Relaxed crystal structures

Hf3Mo2Si4 (P212121), relaxed in r2SCAN:
{"group": "P2_12_12_1", "cell": {"a": 6.579, "b": 12.965, "c": 6.774}, "sites": [["Hf", "4a", -0.0048, 0.092, 0.4186], ["Hf", "4a", -0.0034, 0.4081, 0.4263], ["Hf", "4a", 0.3381, 0.6255, 0.4234], ["Mo", "4a", 0.3246, 0.8791, 0.4129], ["Mo", "4a", 0.3357, 0.248, 0.2571], ["Si", "4a", 0.2013, 0.2486, 0.6083], ["Si", "4a", 0.9686, 0.2463, 0.1377], ["Si", "4a", 0.1768, 0.9605, 0.7083], ["Si", "4a", 0.16, 0.544, 0.7195]]}

Hf3Mo5Si4 (Pm), relaxed in r2SCAN:
{"group": "Pm", "cell": {"a": 6.887, "b": 3.433, "c": 8.114, "beta": 90.36}, "sites": [["Mo", "1a", 0.044, 0, 0.667], ["Hf", "1b", 0.462, 0.5, 0.1698], ["Hf", "1b", 0.9645, 0.5, 0.3396], ["Hf", "1a", 0.545, 0, 0.8328], ["Mo", "1a", 0.1367, 0, 0.0636], ["Mo", "1b", 0.3673, 0.5, 0.5659], ["Mo", "1b", 0.8675, 0.5, 0.9391], ["Mo", "1a", 0.6378, 0, 0.4432], ["Si", "1a", 0.7611, 0, 0.1427], ["Si", "1b", 0.7604, 0.5, 0.6393], ["Si", "1b", 0.2338, 0.5, 0.8565], ["Si", "1a", 0.2602, 0, 0.3669]]}

Hf7Mo9Si8 (Pm), relaxed in r2SCAN:
{"group": "Pm", "cell": {"a": 6.904, "b": 6.919, "c": 8.143, "beta": 90.11}, "sites": [["Mo", "1a", 0.044, 0, 0.667], ["Hf", "1b", 0.0496, 0.5, 0.6665], ["Hf", "2c", 0.4632, 0.2488, 0.1669], ["Hf", "2c", 0.9642, 0.2487, 0.3342], ["Hf", "1a", 0.5492, 0, 0.8317], ["Hf", "1b", 0.5489, 0.5, 0.8303], ["Mo", "1a", 0.1387, 0, 0.0633], ["Mo", "1b", 0.1397, 0.5, 0.0601], ["Mo", "2c", 0.3715, 0.2492, 0.5626], ["Mo", "2c", 0.8721, 0.2489, 0.9366], ["Mo", "1a", 0.6388, 0, 0.4362], ["Mo", "1b", 0.6408, 0.5, 0.4408], ["Si", "1a", 0.7631, 0, 0.1379], ["Si", "1b", 0.7624, 0.5, 0.1386], ["Si", "2c", 0.7561, 0.244, 0.6367], ["Si", "2c", 0.2443, 0.244, 0.8584], ["Si", "1a", 0.2605, 0, 0.3658], ["Si", "1b", 0.2634, 0.5, 0.3616]]}

HfTcSi2 (Pbam), relaxed in r2SCAN:
{"group": "Pbam", "cell": {"a": 9.122, "b": 10.075, "c": 7.998}, "sites": [["Hf", "4g", 0.1687, 0.1785, 0], ["Hf", "8i", 0.1755, 0.45, 0.2473], ["Tc", "4e", 0, 0, 0.2424], ["Tc", "8i", 0.0859, 0.7363, 0.2498], ["Si", "4g", 0.0355, 0.6141, 0], ["Si", "4g", 0.1307, 0.8951, 0], ["Si", "4h", 0.0369, 0.6137, 0.5], ["Si", "4h", 0.1159, 0.9036, 0.5], ["Si", "8i", 0.1639, 0.1798, 0.3524]]}

HfMoSi2 (Pbam), relaxed in r2SCAN:
{"group": "Pbam", "cell": {"a": 9.283, "b": 10.029, "c": 8.206}, "sites": [["Hf", "4g", 0.1675, 0.1775, 0], ["Hf", "8i", 0.1704, 0.4524, 0.2447], ["Mo", "4e", 0, 0, 0.2399], ["Mo", "8i", 0.0806, 0.7452, 0.2522], ["Si", "4g", 0.0394, 0.6161, 0], ["Si", "4g", 0.137, 0.8929, 0], ["Si", "4h", 0.0376, 0.6132, 0.5], ["Si", "4h", 0.1227, 0.9204, 0.5], ["Si", "8i", 0.1714, 0.1802, 0.3539]]}

HfVSi2 (Pbam), relaxed in r2SCAN:
{"group": "Pbam", "cell": {"a": 9.172, "b": 9.883, "c": 8.065}, "sites": [["Hf", "4g", 0.1658, 0.1799, 0], ["Hf", "8i", 0.1717, 0.4528, 0.247], ["V", "4e", 0, 0, 0.2432], ["V", "8i", 0.0794, 0.7504, 0.2498], ["Si", "4g", 0.0392, 0.6156, 0], ["Si", "4g", 0.13, 0.8955, 0], ["Si", "4h", 0.0366, 0.6178, 0.5], ["Si", "4h", 0.1069, 0.9016, 0.5], ["Si", "8i", 0.1712, 0.1817, 0.3486]]}

Hf2V2Si3 (P21/c), relaxed in r2SCAN:
{"group": "P2_1/c", "cell": {"a": 10.254, "b": 6.563, "c": 6.488, "beta": 102.5}, "sites": [["Hf", "4e", 0.1177, 0.1708, 0.035], ["Hf", "4e", 0.5, 0.1717, 0.1741], ["V", "4e", 0.156, 0.8276, 0.7109], ["V", "4e", 0.3063, -0.0049, 0.437], ["Si", "4e", 0.3113, 0.3687, 0.3045], ["Si", "4e", 0.3128, 0.8726, 0.0648], ["Si", "4e", 0.049, 0.5412, 0.8478]]}

Hf9V11Si10 (P4), relaxed in r2SCAN:
{"group": "P4", "cell": {"a": 8.101, "c": 7.119}, "sites": [["V", "1a", 0, 0, 0.645], ["Hf", "4d", 0.4049, 0.8019, 0.6485], ["Hf", "4d", 0.2969, 0.101, 0.371], ["Hf", "1b", 0.5, 0.5, 0.3687], ["V", "4d", 0.1988, 0.9037, 1.0106], ["V", "2c", 0, 0.5, 0.004], ["V", "4d", 0.3955, 0.299, 0.0071], ["Si", "1a", 0, 0, 0.264], ["Si", "4d", 0.4019, 0.8018, 0.2552], ["Si", "4d", 0.2888, 0.0987, 0.7573], ["Si", "1b", 0.5, 0.5, 0.7617]]}

Hf7V9Si8 (P4mm), relaxed in r2SCAN:
{"group": "P4mm", "cell": {"a": 7.234, "c": 7.113}, "sites": [["V", "1a", 0, 0, 0.638], ["Hf", "2c", 0.5, 0, 0.6386], ["Hf", "1b", 0.5, 0.5, 0.6399], ["Hf", "4d", 0.249, 0.249, 0.3615], ["V", "4e", 0.2473, 0, 0.001], ["V", "4f", 0.2478, 0.5, 0.9961], ["Si", "1a", 0, 0, 0.2555], ["Si", "2c", 0.5, 0, 0.2465], ["Si", "1b", 0.5, 0.5, 0.2437], ["Si", "4d", 0.2425, 0.2425, 0.7482]]}

Hf9V11Si10 (Pmm2), relaxed in r2SCAN:
{"group": "Pmm2", "cell": {"a": 18.036, "b": 3.637, "c": 7.12}, "sites": [["V", "1a", 0, 0, 0.638], ["Hf", "2e", 0.1957, 0, 0.6391], ["Hf", "2e", 0.3986, 0, 0.6374], ["Hf", "2f", 0.0973, 0.5, 0.3641], ["Hf", "2f", 0.2975, 0.5, 0.3584], ["Hf", "1d", 0.5, 0.5, 0.3579], ["V", "2e", 0.096, 0, -0.0027], ["V", "2e", 0.2971, 0, -0.0019], ["V", "1c", 0.5, 0, -0.002], ["V", "1b", 0, 0.5, 0.0055], ["V", "2f", 0.1947, 0.5, 0.9962], ["V", "2f", 0.3986, 0.5, -0.0028], ["Si", "1a", 0, 0, 0.2562], ["Si", "2e", 0.1968, 0, 0.2451], ["Si", "2e", 0.3987, 0, 0.2446], ["Si", "2f", 0.0917, 0.5, 0.7453], ["Si", "2f", 0.2971, 0.5, 0.7504], ["Si", "1d", 0.5, 0.5, 0.7504]]}
